Relaxed surfaces of KAuF6 (R-3m)

Miller indices refer to the conventional cell with roughly a = 7.5 Å, c = 7.3 Å. A slab's termination, or an adsorbate's site, needn't be the most stable one. Unless it was free, the lattice is the bulk crystal's, which may come from another functional.

A (11-20) slab (3 Au, 18 F and 3 K atoms), relaxed in r2SCAN+rVV10:
24
Lattice="4.9386 0 0 -1.4845 6.2646 0 0 0 25.6815" pbc="T T F"
F 0.537 2.434 7.739
F 2.917 3.831 7.739
F 2.567 1.416 9.038
Au 1.727 3.132 9.047
F 0.888 4.848 9.038
K 0 0 9.163
F 0.529 2.443 10.374
F 2.925 3.821 10.374
F 3.684 0.657 11.526
F -0.23 5.608 11.526
Au 2.469 0 12.841
F 1.68 1.736 12.841
K -0.742 3.132 12.841
F 1.774 4.528 12.841
F 3.684 0.657 14.156
F -0.23 5.608 14.156
F 0.529 2.443 15.307
F 2.925 3.821 15.307
K 0 0 16.518
F 2.567 1.416 16.644
Au 1.727 3.132 16.634
F 0.888 4.848 16.644
F 0.537 2.434 17.943
F 2.917 3.831 17.943

A (10-10) slab (5 Au, 30 F and 5 K atoms), relaxed in r2SCAN+rVV10:
40
Lattice="7.1538 0 0 0 7.4908 0 0 0 27.2473" pbc="T T F"
F 4.771 3.745 7.772
F 2.452 2.441 8.531
F 2.452 5.05 8.531
Au 3.612 3.745 9.282
K 0.05 3.745 9.394
F 2.433 0 9.964
F 4.776 2.416 10.032
F 4.776 5.074 10.032
F 0.091 1.308 10.595
F 0.091 6.183 10.595
F 2.46 3.745 10.813
Au 1.214 0 11.419
K 4.765 0 11.501
F 7.123 3.745 12.111
F 2.328 1.312 12.236
F 2.328 6.178 12.236
F 7.146 0 12.896
F 4.811 2.429 12.862
F 4.811 5.062 12.862
K 2.385 3.745 13.624
Au 5.961 3.745 13.624
F 4.777 0 14.352
F 7.112 2.429 14.385
F 7.112 5.062 14.385
F 2.441 1.312 15.011
F 2.441 6.178 15.011
F 4.799 3.745 15.136
K 0.004 0 15.746
Au 3.555 0 15.829
F 2.309 3.745 16.434
F 4.678 1.308 16.652
F 4.678 6.183 16.652
F 7.147 2.416 17.215
F 7.147 5.074 17.215
F 2.336 0 17.283
K 4.72 3.745 17.853
Au 1.157 3.745 17.966
F 2.317 2.441 18.717
F 2.317 5.05 18.717
F 7.152 3.745 19.476

A (01-12) slab (4 Au, 24 F and 4 K atoms), relaxed in r2SCAN+rVV10:
32
Lattice="4.9386 0 0 0 7.4908 0 0 0 28.4455" pbc="T T F"
F 4.077 0 7.803
F 2.05 1.376 8.883
F 2.05 6.114 8.883
Au 3.22 0 9.491
K 0.693 3.745 9.631
F 4.423 1.338 10.146
F 4.423 6.153 10.146
F 3.215 3.745 10.925
F 2.406 0 11.232
F 1.236 2.434 12.053
F 1.236 5.057 12.053
K 4.925 0 12.605
Au 2.468 3.745 12.687
F 3.697 2.432 13.317
F 3.697 5.059 13.317
F 2.477 0 14.009
F 1.719 3.745 14.436
F 0.499 1.313 15.128
F 0.499 6.178 15.128
Au 1.728 0 15.759
K 4.21 3.745 15.841
F 2.961 1.312 16.393
F 2.961 6.179 16.393
F 1.79 3.745 17.214
F 0.981 0 17.52
F 4.712 2.408 18.3
F 4.712 5.083 18.3
K 3.503 0 18.814
Au 0.976 3.745 18.955
F 2.147 2.369 19.562
F 2.147 5.122 19.562
F 0.119 3.745 20.643

A (10-14) slab (6 Au, 36 F and 6 K atoms), relaxed in r2SCAN+rVV10:
48
Lattice="7.4908 0 0 0 8.9723 0 0 0 26.8101" pbc="T T F"
F 1.346 0.867 7.843
F 6.145 0.867 7.843
F 0 3.026 8.667
Au 0 1.174 9.137
K 0 5.676 9.135
F 2.422 6.568 9.534
F 5.069 6.568 9.534
F 0 8.305 9.65
F 3.745 8.868 10.057
F 1.335 1.456 10.491
F 6.155 1.456 10.491
Au 3.745 7.116 10.794
K 3.745 2.598 10.887
F 1.322 4.138 11.152
F 6.169 4.138 11.152
F 3.745 5.37 11.581
F 0 6.317 11.792
F 2.434 7.624 12.083
F 5.057 7.624 12.083
K 0 0.008 12.522
Au 0 4.533 12.471
F 2.429 1.319 13.021
F 5.062 1.319 13.021
F 0 2.757 13.163
F 3.745 3.497 13.647
F 1.317 4.935 13.789
F 6.174 4.935 13.789
Au 3.745 1.721 14.339
K 3.745 6.246 14.288
F 1.311 7.602 14.727
F 6.18 7.602 14.727
F 3.745 8.909 15.018
F 0 0.884 15.229
F 2.424 2.116 15.659
F 5.067 2.116 15.659
K 0 3.656 15.923
Au 0 8.11 16.017
F 2.41 4.798 16.319
F 5.081 4.798 16.319
F 0 6.359 16.754
F 3.745 6.921 17.16
F 1.323 8.658 17.276
F 6.167 8.658 17.276
K 3.745 0.578 17.675
Au 3.745 5.08 17.673
F 3.745 3.228 18.143
F 2.4 5.387 18.967
F 5.091 5.387 18.967

A (11-20) slab (5 Au, 30 F and 5 K atoms), relaxed in r2SCAN+rVV10 with the first 12 atoms held:
40
Lattice="4.9386 0 0 -1.4845 6.2646 0 0 0 33.1723" pbc="T T F"
F 3.692 0.644 14.156
F -0.238 5.62 14.156
F 0.505 2.488 15.271
F 2.95 3.777 15.271
K 0 0 16.586
F 2.5 1.388 16.586
Au 1.727 3.132 16.586
F 0.954 4.877 16.586
F 0.505 2.488 17.901
F 2.95 3.777 17.901
F 3.692 0.644 19.016
F -0.238 5.62 19.016
F 0.537 2.435 7.733
F 2.918 3.829 7.733
F 2.564 1.415 9.033
Au 1.727 3.132 9.041
F 0.89 4.85 9.033
K 0 0 9.164
F 0.529 2.444 10.369
F 2.926 3.82 10.369
F 3.688 0.648 11.525
F -0.234 5.616 11.525
Au 2.469 0 12.843
F 1.692 1.742 12.843
K -0.742 3.132 12.805
F 1.762 4.522 12.843
Au 2.469 0 20.329
F 1.692 1.742 20.329
F 1.762 4.522 20.329
K -0.742 3.132 20.367
F 3.688 0.648 21.647
F -0.234 5.616 21.647
F 0.529 2.444 22.803
F 2.926 3.82 22.803
K 0 0 24.008
F 2.564 1.415 24.139
Au 1.727 3.132 24.131
F 0.89 4.85 24.139
F 0.537 2.435 25.439
F 2.918 3.829 25.439
